Relaxed structures: Fm-3m Pt(111) on Pnma Cr3C(001)

15 cells of Pt(111) on 3 of Cr3C(001), with [01-1] along [110]; the film is strained by +1.4% and +0.0% in the plane and −0.8% along its normal. The learned potential PET-MAD placed the film on the substrate, for up to three pairs of terminations. DFT then relaxed up to 6 Å on each side of the interface, with the rest of the substrate held and the rest of the film rigid, and the same atoms of each slab alone.

The interface (C36Cr108Pt90), relaxed in r2SCAN+rVV10:
234
Lattice="5.187 6.5582 0 -10.374 6.5582 0 0 0 40.32" pbc="T T F"
C -6.924 4.922 7.217
C -1.737 4.922 7.217
C 3.45 4.922 7.217
Cr -1.729 3.005 8.016
Cr -6.917 6.834 8.017
Cr -1.73 6.834 8.017
Cr 3.457 6.834 8.017
C -8.269 8.2 8.048
C -3.082 8.2 8.048
C 2.105 8.2 8.048
Cr -6.916 9.563 8.016
Cr -1.729 9.563 8.016
Cr -5.294 4.922 8.079
Cr -0.107 4.922 8.079
Cr -5.294 11.48 8.079
Cr -4.258 2.942 8.841
Cr 0.929 2.942 8.841
Cr -2.792 4.92 8.777
Cr 2.395 4.92 8.777
Cr -9.445 6.899 8.841
Cr -4.258 6.899 8.841
Cr 0.929 6.899 8.841
Cr -4.258 9.5 8.841
Cr -2.792 11.479 8.777
C -0.613 1.641 9.156
C -5.8 8.199 9.156
C -0.613 8.199 9.156
C -4.546 4.917 9.907
C 0.641 4.917 9.907
C -4.546 11.475 9.907
Cr -2.423 1.641 10.166
Cr -0.961 3.642 10.196
Cr -6.149 6.196 10.197
Cr -0.962 6.196 10.197
Cr 4.225 6.196 10.197
Cr -7.61 8.199 10.166
Cr -2.423 8.199 10.166
Cr -6.148 10.2 10.196
Cr -0.961 10.2 10.196
Cr 0.134 1.639 11.052
Cr -3.51 3.652 11.06
Cr 1.677 3.652 11.06
Cr -8.699 6.187 11.059
Cr -3.512 6.187 11.059
Cr 1.675 6.187 11.059
Cr -5.053 8.197 11.052
Cr 0.134 8.197 11.052
Cr -3.51 10.21 11.06
C -7.11 4.918 11.472
C -1.923 4.918 11.472
C 3.264 4.918 11.472
C -8.436 8.199 12.04
C -3.249 8.199 12.04
C 1.938 8.199 12.04
Cr -5.316 4.919 12.445
Cr -0.129 4.919 12.445
Cr -5.316 11.477 12.445
Cr -1.69 2.916 12.47
Cr -6.877 6.921 12.47
Cr -1.69 6.921 12.47
Cr 3.497 6.921 12.47
Cr -6.877 9.474 12.47
Cr -1.69 9.474 12.47
Cr -4.283 2.916 13.277
Cr 0.904 2.916 13.277
Cr -2.723 4.919 13.302
Cr 2.464 4.919 13.302
Cr -9.47 6.921 13.277
Cr -4.283 6.921 13.277
Cr 0.904 6.921 13.277
Cr -4.283 9.474 13.277
Cr -2.723 11.477 13.302
C -0.654 1.639 13.673
C -5.841 8.198 13.673
C -0.654 8.198 13.673
C -4.533 4.919 14.309
C 0.654 4.919 14.309
C -4.533 11.477 14.309
Cr -2.464 1.639 14.68
Cr -0.904 3.642 14.705
Cr -6.091 6.195 14.705
Cr -0.904 6.195 14.705
Cr 4.283 6.195 14.705
Cr -7.651 8.198 14.68
Cr -2.464 8.198 14.68
Cr -6.091 10.2 14.705
Cr -0.904 10.2 14.705
Cr 0.116 1.642 15.545
Cr -3.488 3.635 15.48
Cr 1.7 3.641 15.513
Cr -8.684 6.195 15.511
Cr -3.492 6.204 15.495
Cr 1.71 6.187 15.508
Cr -5.067 8.21 15.549
Cr 0.109 8.186 15.544
Cr -3.504 10.202 15.504
C -7.137 4.918 15.87
C -1.945 4.918 15.863
C 3.256 4.921 15.919
C -8.435 8.181 16.533
C -3.25 8.176 16.524
C 1.933 8.169 16.512
Cr -5.307 4.918 16.828
Cr -0.139 4.903 16.87
Cr -1.696 9.463 16.946
Cr -5.318 11.491 16.927
Cr -1.72 2.887 16.985
Cr -6.867 6.931 16.998
Cr -1.7 6.929 16.977
Cr 3.492 6.926 17.023
Cr -6.878 9.477 16.979
Cr -4.267 2.896 17.694
Cr 0.906 2.909 17.735
Cr -2.663 4.912 17.727
Cr -9.537 6.914 17.727
Cr -4.315 6.902 17.731
Cr 0.864 6.898 17.718
Cr -2.664 11.499 17.749
Cr 2.496 4.94 17.809
Cr -4.207 9.471 17.75
C -0.658 8.219 18.121
C -0.671 1.709 18.161
C -5.786 8.223 18.151
C -4.489 4.877 18.593
C 0.631 4.838 18.673
C -4.477 11.464 18.716
Cr -7.578 8.146 19.156
Cr -2.437 8.205 19.205
Cr -5.959 10.128 19.189
Cr -0.86 10.266 19.163
Cr -0.948 3.634 19.306
Cr -1.029 5.967 19.251
Cr 2.746 8.003 19.277
Cr 4.14 5.837 19.509
Cr -6.133 5.877 19.452
Cr 1.823 3.549 19.793
Cr -3.377 3.596 19.766
Cr -3.501 6.123 19.795
Cr -3.137 10.325 19.834
Cr 0.261 1.483 19.881
Cr 1.394 6.173 19.939
Cr -8.679 6.271 19.869
Cr -4.785 8.179 19.911
Cr 0.236 8.16 19.869
Pt -2.02 4.892 21.505
Pt -1.345 9.336 21.532
Pt -6.818 10.646 21.58
Pt -0.955 2.436 21.719
Pt -4.791 4.979 21.681
Pt 2.855 6.705 21.741
Pt -8.493 8.382 21.737
Pt -7.493 5.303 21.795
Pt -0.235 6.842 21.848
Pt -3.153 7.4 21.829
Pt -6.011 7.54 21.82
Pt -4.929 12.68 21.85
Pt -3.714 2.461 21.905
Pt 0.86 4.429 21.893
Pt -4.331 9.829 21.893
Pt -3.271 5.628 24.013
Pt 0.577 2.696 24.088
Pt -2.202 3.08 24.114
Pt -5.022 3.433 24.061
Pt 2.33 4.907 24.088
Pt -0.532 5.254 24.108
Pt -6.016 6.03 24.097
Pt -8.706 6.62 24.101
Pt 4.076 7.09 24.132
Pt 1.264 7.414 24.127
Pt -1.562 7.849 24.079
Pt -7.045 8.841 24.052
Pt -2.614 10.417 24.067
Pt -5.335 11.017 24.089
Pt -4.366 8.246 24.159
Pt 2.071 3.231 26.332
Pt -3.5 4.067 26.331
Pt -6.258 4.482 26.321
Pt 3.795 5.42 26.344
Pt -1.784 6.252 26.338
Pt -7.238 7.16 26.332
Pt -2.805 8.879 26.343
Pt -5.552 9.359 26.346
Pt -3.805 11.531 26.342
Pt 0.373 1.04 26.36
Pt -0.711 3.636 26.36
Pt 1.003 5.822 26.361
Pt -4.516 6.666 26.354
Pt 2.745 8.018 26.357
Pt -0.043 8.431 26.351
Pt -0.911 2.02 28.574
Pt -3.678 2.457 28.574
Pt 0.818 4.206 28.574
Pt -1.949 4.643 28.574
Pt -4.715 5.08 28.574
Pt -7.481 5.518 28.574
Pt 2.547 6.392 28.574
Pt -0.22 6.829 28.574
Pt -2.986 7.266 28.574
Pt -5.752 7.704 28.574
Pt -8.519 8.141 28.574
Pt -1.257 9.453 28.574
Pt -4.023 9.89 28.574
Pt -6.79 10.327 28.574
Pt -5.061 12.513 28.574
Pt 0.591 2.601 30.803
Pt -2.176 3.038 30.803
Pt -4.942 3.476 30.803
Pt 2.32 4.787 30.803
Pt -0.447 5.224 30.803
Pt -3.213 5.662 30.803
Pt -5.979 6.099 30.803
Pt -8.746 6.536 30.803
Pt 4.049 6.973 30.803
Pt 1.282 7.41 30.803
Pt -1.484 7.848 30.803
Pt -4.25 8.285 30.803
Pt -7.017 8.722 30.803
Pt -2.522 10.471 30.803
Pt -5.288 10.908 30.803
Pt 0.362 0.994 33.072
Pt 2.091 3.18 33.072
Pt -0.675 3.617 33.072
Pt -3.441 4.054 33.072
Pt -6.208 4.492 33.072
Pt 3.82 5.366 33.072
Pt 1.054 5.803 33.072
Pt -1.712 6.24 33.072
Pt -4.479 6.678 33.072
Pt -7.245 7.115 33.072
Pt 2.783 7.989 33.072
Pt 0.017 8.426 33.072
Pt -2.75 8.864 33.072
Pt -5.516 9.301 33.072
Pt -3.787 11.487 33.072

The strained slab of Fm-3m Pt(111) alone (Pt90), relaxed in r2SCAN+rVV10:
90
Lattice="5.187 6.5582 0 -10.374 6.5582 0 0 0 25.6" pbc="T T F"
Pt -0.992 2.14 7.208
Pt -3.758 2.577 7.208
Pt 0.737 4.326 7.208
Pt -2.029 4.763 7.208
Pt -4.795 5.199 7.209
Pt -7.562 5.637 7.209
Pt 2.466 6.512 7.208
Pt -0.3 6.949 7.208
Pt -3.066 7.385 7.209
Pt -5.833 7.823 7.209
Pt -8.6 8.26 7.209
Pt -1.337 9.572 7.209
Pt -4.104 10.009 7.209
Pt -6.87 10.446 7.209
Pt -5.141 12.633 7.209
Pt 0.525 2.713 9.48
Pt -2.242 3.15 9.481
Pt -5.008 3.586 9.481
Pt 2.254 4.899 9.48
Pt -0.513 5.336 9.481
Pt -3.279 5.772 9.481
Pt -6.045 6.21 9.481
Pt -8.811 6.648 9.481
Pt 3.983 7.085 9.48
Pt 1.216 7.522 9.481
Pt -1.55 7.958 9.481
Pt -4.316 8.396 9.481
Pt -7.082 8.834 9.481
Pt -2.587 10.582 9.481
Pt -5.353 11.02 9.48
Pt 0.313 1.097 11.698
Pt 2.042 3.283 11.698
Pt -0.725 3.72 11.698
Pt -3.492 4.157 11.698
Pt -6.258 4.594 11.698
Pt 3.771 5.469 11.698
Pt 1.004 5.905 11.698
Pt -1.763 6.343 11.698
Pt -4.529 6.78 11.698
Pt -7.295 7.218 11.698
Pt 2.733 8.092 11.698
Pt -0.034 8.529 11.698
Pt -2.8 8.967 11.698
Pt -5.566 9.404 11.698
Pt -3.837 11.59 11.698
Pt -0.928 2.1 13.915
Pt -3.695 2.538 13.915
Pt 0.801 4.286 13.915
Pt -1.966 4.724 13.915
Pt -4.732 5.161 13.915
Pt -7.499 5.598 13.915
Pt 2.53 6.472 13.915
Pt -0.237 6.91 13.915
Pt -3.003 7.347 13.915
Pt -5.77 7.784 13.915
Pt -8.536 8.221 13.915
Pt -1.274 9.533 13.915
Pt -4.041 9.97 13.915
Pt -6.807 10.407 13.915
Pt -5.078 12.593 13.915
Pt 0.574 2.682 16.144
Pt -2.193 3.119 16.144
Pt -4.959 3.556 16.144
Pt 2.303 4.868 16.144
Pt -0.464 5.305 16.144
Pt -3.23 5.742 16.144
Pt -5.997 6.179 16.144
Pt -8.763 6.617 16.144
Pt 4.032 7.054 16.144
Pt 1.265 7.491 16.144
Pt -1.501 7.928 16.144
Pt -4.268 8.365 16.144
Pt -7.034 8.803 16.144
Pt -2.539 10.551 16.144
Pt -5.305 10.989 16.144
Pt 0.345 1.074 18.412
Pt 2.074 3.26 18.412
Pt -0.692 3.697 18.412
Pt -3.459 4.135 18.412
Pt -6.225 4.572 18.412
Pt 3.803 5.446 18.412
Pt 1.037 5.883 18.412
Pt -1.73 6.321 18.412
Pt -4.496 6.758 18.412
Pt -7.262 7.195 18.412
Pt 2.766 8.07 18.412
Pt -0.001 8.507 18.412
Pt -2.767 8.944 18.412
Pt -5.534 9.381 18.412
Pt -3.804 11.567 18.412

The interface (C36Cr108Pt90), relaxed in r2SCAN+rVV10:
234
Lattice="5.187 6.5582 0 -10.374 6.5582 0 0 0 38.4" pbc="T T F"
Cr -5.44 4.919 6.593
Cr -0.253 4.919 6.593
C -8.258 8.198 6.642
C -3.071 8.198 6.642
C 2.116 8.198 6.642
Cr -5.44 11.477 6.593
Cr -1.687 2.986 6.696
Cr -6.879 6.846 6.699
Cr -1.692 6.846 6.699
Cr 3.495 6.846 6.699
Cr -6.874 9.545 6.696
Cr -1.687 9.545 6.696
Cr -2.707 4.918 7.343
Cr 2.48 4.918 7.343
Cr -2.707 11.476 7.343
Cr -4.25 2.961 7.369
Cr 0.937 2.961 7.369
Cr -9.439 6.878 7.369
Cr -4.252 6.878 7.369
Cr 0.935 6.878 7.369
Cr -4.25 9.519 7.369
C -0.582 1.641 7.756
C -5.769 8.2 7.756
C -0.582 8.2 7.756
C -4.508 4.918 8.352
C 0.679 4.918 8.352
C -4.508 11.477 8.352
Cr -2.426 1.644 8.73
Cr -7.613 8.202 8.73
Cr -2.426 8.202 8.73
Cr -0.939 3.663 8.775
Cr -6.128 6.178 8.775
Cr -0.941 6.177 8.775
Cr 4.246 6.178 8.775
Cr -6.126 10.222 8.775
Cr -0.939 10.222 8.775
Cr 0.156 1.64 9.613
Cr -3.521 3.673 9.614
Cr 1.666 3.673 9.614
Cr -8.707 6.168 9.61
Cr -3.52 6.168 9.61
Cr 1.667 6.168 9.61
Cr -5.031 8.199 9.613
Cr 0.156 8.199 9.613
Cr -3.521 10.231 9.614
C -7.114 4.92 10.049
C -1.927 4.92 10.049
C 3.26 4.919 10.049
C -8.434 8.199 10.609
C -3.247 8.199 10.609
C 1.94 8.199 10.609
Cr -1.679 2.897 11.009
Cr -5.335 4.922 11.039
Cr -0.148 4.921 11.039
Cr -6.865 6.942 11.008
Cr -1.678 6.942 11.008
Cr 3.509 6.942 11.008
Cr -6.866 9.455 11.009
Cr -1.679 9.455 11.009
Cr -5.335 11.48 11.039
Cr -4.283 2.916 11.854
Cr 0.904 2.916 11.854
Cr -2.723 4.919 11.88
Cr 2.464 4.919 11.88
Cr -9.47 6.921 11.854
Cr -4.283 6.921 11.854
Cr 0.904 6.921 11.854
Cr -4.283 9.474 11.854
Cr -2.723 11.477 11.88
C -0.654 1.639 12.251
C -5.841 8.198 12.251
C -0.654 8.198 12.251
C -4.533 4.919 12.886
C 0.654 4.919 12.886
C -4.533 11.477 12.886
Cr -2.464 1.639 13.258
Cr -0.904 3.642 13.283
Cr -6.091 6.195 13.283
Cr -0.904 6.195 13.283
Cr 4.283 6.195 13.283
Cr -7.651 8.198 13.258
Cr -2.464 8.198 13.258
Cr -6.091 10.2 13.283
Cr -0.904 10.2 13.283
Cr 0.127 1.637 14.115
Cr -3.494 3.656 14.106
Cr 1.688 3.65 14.092
Cr -8.688 6.176 14.097
Cr -3.49 6.178 14.098
Cr 1.684 6.185 14.101
Cr -5.059 8.196 14.113
Cr 0.136 8.205 14.111
Cr -3.487 10.205 14.098
C -7.124 4.914 14.508
C -1.936 4.924 14.51
C 3.24 4.922 14.488
C -8.442 8.191 15.099
C -3.241 8.19 15.092
C 1.938 8.195 15.097
Cr -1.686 2.914 15.524
Cr -5.315 4.905 15.49
Cr -0.116 4.927 15.465
Cr -6.887 6.919 15.492
Cr -1.671 6.943 15.529
Cr 3.499 6.946 15.506
Cr -1.674 9.45 15.541
Cr -6.883 9.45 15.507
Cr -5.316 11.466 15.453
Cr -4.252 2.905 16.321
Cr 0.911 2.915 16.3
Cr -9.485 6.913 16.29
Cr -4.276 6.915 16.284
Cr 0.914 6.923 16.315
Cr -4.282 9.457 16.289
Cr 2.472 4.915 16.358
Cr -2.709 4.953 16.399
Cr -2.738 11.469 16.379
C -0.68 1.655 16.734
C -5.884 8.176 16.698
C -0.664 8.19 16.798
C -4.577 4.917 17.337
C 0.619 4.904 17.295
C -4.602 11.438 17.297
Cr 4.294 6.215 17.739
Cr -7.74 8.165 17.705
Cr -2.498 1.676 17.764
Cr -0.893 3.658 17.796
Cr -6.115 6.185 17.752
Cr -2.532 8.166 17.75
Cr -6.098 10.14 17.769
Cr -0.868 10.165 17.765
Cr -0.847 6.242 17.859
C 3.107 4.909 18.416
Cr 0.194 1.676 18.513
Cr -3.458 3.634 18.537
Cr 1.677 3.617 18.531
C -7.301 4.868 18.459
C -2.106 4.989 18.474
Cr 1.678 6.171 18.512
Cr -3.567 6.296 18.529
Cr -5.05 8.134 18.484
Cr -3.54 10.113 18.494
Cr -8.77 6.144 18.559
Cr 0.296 8.238 18.558
Pt -1.578 2.642 20.166
Pt -6.603 8.849 20.214
Pt 0.103 5.028 20.34
Pt -5.354 6.3 20.373
Pt 4.745 6.751 20.377
Pt -1.093 7.5 20.396
Pt -3.55 8.351 20.4
Pt -1.948 10.671 20.43
Pt 2.856 4.844 20.516
Pt -2.64 5.18 20.548
Pt -4.738 10.822 20.544
Pt -4.653 3.268 20.598
Pt 1.711 7.401 20.592
Pt 1.089 2.531 20.675
Pt -8.108 6.668 20.758
Pt -1.862 1.345 22.734
Pt -3.86 6.585 22.719
Pt -2.176 8.804 22.732
Pt -4.923 9.21 22.744
Pt -0.185 3.518 22.791
Pt -2.964 3.879 22.825
Pt -5.695 4.471 22.785
Pt 1.568 5.695 22.808
Pt -1.176 6.08 22.767
Pt -7.667 9.657 22.801
Pt -3.242 11.448 22.826
Pt -6.019 11.864 22.809
Pt -6.578 7.086 22.853
Pt -9.483 7.495 22.911
Pt 0.491 8.285 22.88
Pt 1.376 4.09 25.045
Pt -1.411 4.526 25.036
Pt -4.163 5.006 25.044
Pt 3.085 6.294 25.048
Pt -2.403 7.178 25.018
Pt -3.439 9.805 25.028
Pt -6.201 10.223 25.047
Pt -0.38 1.916 25.065
Pt -3.136 2.34 25.062
Pt -6.92 5.447 25.061
Pt 0.317 6.695 25.07
Pt -5.13 7.625 25.052
Pt -7.931 8.06 25.069
Pt -0.705 9.382 25.058
Pt -4.512 12.411 25.075
Pt 1.177 2.487 27.28
Pt -1.59 2.924 27.28
Pt -4.356 3.361 27.28
Pt 2.906 4.673 27.28
Pt 0.139 5.11 27.28
Pt -2.627 5.547 27.28
Pt -5.393 5.985 27.28
Pt -8.16 6.422 27.28
Pt 4.635 6.859 27.28
Pt 1.868 7.296 27.28
Pt -0.898 7.733 27.28
Pt -3.664 8.171 27.28
Pt -6.431 8.608 27.28
Pt -1.935 10.357 27.28
Pt -4.702 10.794 27.28
Pt -1.817 1.319 29.509
Pt -0.088 3.505 29.509
Pt -2.854 3.942 29.509
Pt -5.621 4.38 29.509
Pt 1.641 5.691 29.509
Pt -1.125 6.128 29.509
Pt -3.892 6.566 29.509
Pt -6.658 7.003 29.509
Pt -9.424 7.44 29.509
Pt 0.604 8.315 29.509
Pt -2.162 8.752 29.509
Pt -4.929 9.189 29.509
Pt -7.695 9.626 29.509
Pt -3.2 11.375 29.509
Pt -5.966 11.812 29.509
Pt -0.316 1.898 31.778
Pt -3.083 2.335 31.778
Pt 1.413 4.084 31.778
Pt -1.353 4.521 31.778
Pt -4.12 4.958 31.778
Pt -6.886 5.396 31.778
Pt 3.142 6.27 31.778
Pt 0.376 6.707 31.778
Pt -2.391 7.144 31.778
Pt -5.157 7.582 31.778
Pt -7.924 8.019 31.778
Pt -0.662 9.33 31.778
Pt -3.428 9.768 31.778
Pt -6.195 10.205 31.778
Pt -4.466 12.391 31.778

The interface (C36Cr108Pt90), relaxed in r2SCAN+rVV10:
234
Lattice="5.187 6.5582 0 -10.374 6.5582 0 0 0 38.4" pbc="T T F"
Cr -5.427 4.915 6.514
Cr -0.24 4.915 6.514
Cr -5.427 11.473 6.514
Cr -1.814 3 6.636
Cr -7.024 6.865 6.649
Cr -1.837 6.865 6.649
Cr 3.35 6.865 6.649
Cr -7.001 9.558 6.636
Cr -1.814 9.558 6.636
Cr -2.721 4.921 7.22
Cr 2.466 4.921 7.22
Cr -2.721 11.479 7.22
Cr -4.189 2.911 7.327
Cr 0.998 2.911 7.327
Cr -9.389 6.925 7.333
Cr -4.202 6.925 7.333
Cr 0.985 6.925 7.333
Cr -4.189 9.469 7.327
C -0.622 1.646 7.67
C -5.809 8.204 7.67
C -0.622 8.204 7.67
C -4.505 4.917 8.252
C 0.682 4.917 8.252
C -4.505 11.475 8.252
Cr -0.921 3.642 8.644
Cr -6.111 6.196 8.642
Cr -0.924 6.196 8.642
Cr 4.263 6.196 8.642
Cr -6.108 10.2 8.644
Cr -0.921 10.2 8.644
Cr -2.427 1.641 8.695
Cr -7.614 8.199 8.695
Cr -2.427 8.199 8.695
Cr -3.514 3.676 9.522
Cr 1.673 3.676 9.522
Cr -8.702 6.162 9.52
Cr -3.515 6.162 9.52
Cr 1.672 6.162 9.52
Cr -3.514 10.235 9.522
Cr 0.146 1.639 9.555
Cr -5.041 8.197 9.555
Cr 0.146 8.197 9.555
C -7.095 4.919 9.939
C -1.908 4.919 9.939
C 3.279 4.919 9.939
C -8.435 8.199 10.548
C -3.248 8.199 10.548
C 1.939 8.199 10.548
Cr -1.674 2.909 10.931
Cr -5.335 4.921 10.943
Cr -0.148 4.921 10.943
Cr -6.86 6.93 10.93
Cr -1.673 6.93 10.93
Cr 3.514 6.93 10.93
Cr -6.861 9.467 10.931
Cr -1.674 9.467 10.931
Cr -5.335 11.479 10.943
Cr -4.283 2.916 11.767
Cr 0.904 2.916 11.767
Cr -2.723 4.919 11.792
Cr 2.464 4.919 11.792
Cr -9.47 6.921 11.767
Cr -4.283 6.921 11.767
Cr 0.904 6.921 11.767
Cr -4.283 9.474 11.767
Cr -2.723 11.477 11.792
C -0.654 1.639 12.163
C -5.841 8.198 12.163
C -0.654 8.198 12.163
C -4.533 4.919 12.799
C 0.654 4.919 12.799
C -4.533 11.477 12.799
Cr -2.464 1.639 13.17
Cr -0.904 3.642 13.195
Cr -6.091 6.195 13.195
Cr -0.904 6.195 13.195
Cr 4.283 6.195 13.195
Cr -7.651 8.198 13.17
Cr -2.464 8.198 13.17
Cr -6.091 10.2 13.195
Cr -0.904 10.2 13.195
Cr 0.142 1.643 14.022
Cr -3.496 3.647 14.009
Cr 1.685 3.655 14.018
Cr -8.694 6.175 14.016
Cr -3.494 6.183 14.009
Cr 1.679 6.181 14.028
Cr -5.039 8.194 14.022
Cr 0.141 8.198 14.03
Cr -3.503 10.214 14.012
C -7.139 4.917 14.415
C -1.946 4.913 14.415
C 3.23 4.925 14.429
C 1.942 8.198 15.045
C -8.425 8.196 15.057
C -3.227 8.194 15.052
Cr -1.672 2.903 15.415
Cr -5.318 4.917 15.378
Cr -0.151 4.915 15.417
Cr -6.841 6.909 15.365
Cr -1.648 6.915 15.382
Cr 3.504 6.923 15.407
Cr -6.845 9.48 15.375
Cr -1.657 9.48 15.385
Cr -5.357 11.471 15.425
Cr -4.268 2.938 16.235
Cr 0.866 2.933 16.219
Cr -9.511 6.894 16.194
Cr -4.295 6.884 16.207
Cr 0.91 6.901 16.25
Cr -4.288 9.489 16.212
Cr -2.735 4.916 16.297
Cr 2.422 4.905 16.329
Cr -2.76 11.484 16.299
C -5.832 8.184 16.62
C -0.641 8.203 16.615
C -0.685 1.625 16.654
C -4.599 4.902 17.24
C 0.565 4.872 17.289
Cr -7.736 8.186 17.309
C -4.624 11.463 17.284
Cr -2.535 8.179 17.371
Cr -2.555 1.635 17.499
Cr -0.958 3.608 17.713
Cr -6.109 6.197 17.705
Cr -0.931 6.208 17.686
Cr 4.223 6.172 17.712
Cr -6.119 10.171 17.682
Cr -0.945 10.203 17.671
C -7.354 4.932 18.362
C -2.13 4.941 18.412
C 3.032 4.864 18.445
Cr -8.759 6.241 18.428
Cr -4.996 8.222 18.435
Cr 0.164 8.215 18.44
Cr -3.54 10.143 18.441
Cr 0.165 1.549 18.459
Cr -3.543 3.648 18.504
Cr 1.585 3.556 18.503
Cr -3.6 6.169 18.484
Cr 1.533 6.118 18.567
C -8.268 8.161 19.076
C -3.161 8.153 19.137
C 1.991 8.082 19.298
Pt -1.664 9.143 20.032
Pt -1.473 2.4 20.064
Pt -6.681 7.415 20.081
Pt -5.299 5.04 20.238
Pt -0.544 6.762 20.349
Pt -5.051 9.843 20.45
Pt -5.382 12.801 20.353
Pt 2.976 4.343 20.512
Pt -2.857 11.544 20.516
Pt 0.279 4.363 20.588
Pt -2.513 4.967 20.559
Pt 0.9 9.214 20.745
Pt 1.224 1.917 20.809
Pt -3.965 7.383 20.761
Pt 2.133 6.82 20.9
Pt -6.533 6.325 22.672
Pt -2.072 8.105 22.702
Pt -5.558 3.725 22.8
Pt -1.03 5.507 22.843
Pt -9.218 6.714 22.816
Pt -5.833 11.174 22.793
Pt 0.033 2.883 22.939
Pt -2.679 3.272 22.861
Pt 1.773 5.062 22.923
Pt -3.808 5.852 22.911
Pt -4.856 8.534 22.948
Pt -7.52 8.994 22.857
Pt -3.1 10.643 22.905
Pt 3.642 7.238 22.955
Pt 0.67 7.681 23.001
Pt 1.555 3.428 25.148
Pt -1.246 3.878 25.138
Pt -4.016 4.278 25.125
Pt -6.761 4.764 25.085
Pt 3.275 5.616 25.138
Pt 0.475 6.039 25.14
Pt -2.284 6.507 25.104
Pt -5.052 6.907 25.122
Pt -7.761 7.357 25.083
Pt 2.244 8.242 25.142
Pt -0.59 8.695 25.118
Pt -3.304 9.104 25.137
Pt -6.063 9.575 25.138
Pt -4.344 11.748 25.109
Pt -0.133 1.245 25.151
Pt 1.331 1.806 27.356
Pt -1.435 2.244 27.356
Pt -4.201 2.681 27.356
Pt 3.061 3.992 27.356
Pt 0.294 4.43 27.356
Pt -2.472 4.867 27.356
Pt -5.239 5.304 27.356
Pt -8.005 5.741 27.356
Pt 4.79 6.179 27.356
Pt 2.023 6.616 27.356
Pt -0.743 7.053 27.356
Pt -3.51 7.49 27.356
Pt -6.276 7.928 27.356
Pt -1.781 9.676 27.356
Pt -4.547 10.114 27.356
Pt 0.067 2.825 29.585
Pt -2.699 3.262 29.585
Pt -5.466 3.699 29.585
Pt 1.796 5.011 29.585
Pt -0.97 5.448 29.585
Pt -3.737 5.885 29.585
Pt -6.503 6.323 29.585
Pt -9.27 6.76 29.585
Pt 3.525 7.197 29.585
Pt 0.759 7.634 29.585
Pt -2.008 8.072 29.585
Pt -4.774 8.509 29.585
Pt -7.541 8.946 29.585
Pt -3.045 10.695 29.585
Pt -5.812 11.132 29.585
Pt -0.161 1.218 31.854
Pt 1.568 3.404 31.854
Pt -1.199 3.841 31.854
Pt -3.965 4.278 31.854
Pt -6.732 4.715 31.854
Pt 3.297 5.59 31.854
Pt 0.53 6.027 31.854
Pt -2.236 6.464 31.854
Pt -5.003 6.901 31.854
Pt -7.769 7.338 31.854
Pt 2.259 8.213 31.854
Pt -0.507 8.65 31.854
Pt -3.274 9.087 31.854
Pt -6.04 9.525 31.854
Pt -4.311 11.711 31.854
